Relaxed structures: Pm-3m NiAl(110) on I-42d AgAlTe2(110)

9 cells of NiAl(110) on 2 of AgAlTe2(110), with [2-21] along [1-10]; the film is strained by +4.6% and −0.8% in the plane and −0.1% along its normal. The learned potential PET-MAD placed the film on the substrate, for up to three pairs of terminations. DFT then relaxed up to 6 Å on each side of the interface, with the rest of the substrate held and the rest of the film rigid, and the same atoms of each slab alone.

The strained slab of Pm-3m NiAl(110) alone (54 Al and 54 Ni atoms), relaxed in r2SCAN+rVV10:
108
Lattice="5.355 7.1874 0 -9.6467 7.1874 0 0 0 24" pbc="T T F"
Al 0.528 3.542 6.893
Al -2.211 4.34 6.893
Al -4.95 5.139 6.893
Al -7.689 5.938 6.893
Al 4.574 6.736 6.893
Al 1.836 7.535 6.893
Al -0.903 8.333 6.893
Al -3.642 9.132 6.893
Al -6.38 9.931 6.893
Ni -1.496 1.945 7.059
Ni 2.551 5.139 7.059
Ni -0.188 5.938 7.059
Ni -2.926 6.736 7.059
Ni -5.665 7.535 7.059
Ni -8.403 8.333 7.059
Ni 1.121 9.931 7.059
Ni -1.618 10.729 7.059
Ni -4.357 11.528 7.059
Al -0.126 1.545 8.97
Al -2.865 2.343 8.971
Ni 1.897 3.142 8.983
Ni -0.842 3.94 8.983
Ni -3.58 4.739 8.983
Ni -6.319 5.537 8.983
Al 1.182 5.538 8.971
Al -1.557 6.336 8.971
Al -4.296 7.135 8.971
Ni 3.205 7.135 8.983
Al -7.034 7.933 8.971
Ni 0.466 7.933 8.983
Ni -2.272 8.732 8.983
Ni -5.011 9.53 8.983
Al -0.249 10.329 8.971
Al -2.988 11.128 8.97
Al -5.726 11.926 8.97
Ni -3.703 13.523 8.983
Ni -1.496 1.945 10.984
Al 0.528 3.542 10.994
Al -2.211 4.34 10.994
Al -4.95 5.139 10.994
Ni 2.551 5.139 10.984
Al -7.689 5.937 10.994
Ni -0.187 5.937 10.984
Ni -2.926 6.736 10.984
Al 4.574 6.736 10.994
Ni -5.665 7.535 10.984
Al 1.836 7.535 10.994
Ni -8.404 8.333 10.984
Al -0.903 8.333 10.994
Al -3.642 9.132 10.994
Al -6.38 9.93 10.994
Ni 1.121 9.93 10.984
Ni -1.618 10.729 10.984
Ni -4.357 11.527 10.984
Al -0.126 1.546 13
Al -2.864 2.344 13
Ni 1.897 3.143 13.012
Ni -0.842 3.941 13.012
Ni -3.581 4.74 13.012
Ni -6.319 5.538 13.012
Al 1.182 5.538 13
Al -1.556 6.337 13
Al -4.295 7.136 13
Ni 3.205 7.136 13.012
Al -7.034 7.934 13
Ni 0.466 7.934 13.012
Ni -2.273 8.733 13.012
Ni -5.011 9.531 13.012
Al -0.248 10.33 13
Al -2.987 11.129 13
Al -5.726 11.927 13
Ni -3.703 13.524 13.012
Ni -1.494 1.949 14.972
Al 0.53 3.545 15.027
Al -2.209 4.343 15.027
Al -4.948 5.142 15.027
Ni 2.553 5.143 14.972
Al -7.687 5.941 15.027
Ni -0.186 5.942 14.972
Ni -2.925 6.74 14.972
Al 4.576 6.739 15.027
Ni -5.663 7.539 14.972
Al 1.838 7.538 15.027
Ni -8.402 8.338 14.972
Al -0.901 8.336 15.027
Al -3.64 9.135 15.027
Al -6.378 9.933 15.027
Ni 1.122 9.935 14.972
Ni -1.617 10.733 14.972
Ni -4.355 11.532 14.972
Ni 1.901 3.149 16.945
Ni -0.838 3.947 16.945
Ni -3.577 4.746 16.945
Ni -6.316 5.545 16.945
Ni 3.209 7.142 16.945
Ni 0.47 7.94 16.945
Ni -2.269 8.739 16.945
Ni -5.007 9.537 16.945
Ni -3.699 13.53 16.945
Al -0.124 1.55 17.055
Al -2.863 2.348 17.055
Al 1.184 5.543 17.055
Al -1.555 6.341 17.055
Al -4.293 7.14 17.055
Al -7.032 7.939 17.055
Al -0.247 10.334 17.055
Al -2.985 11.133 17.055
Al -5.724 11.931 17.055
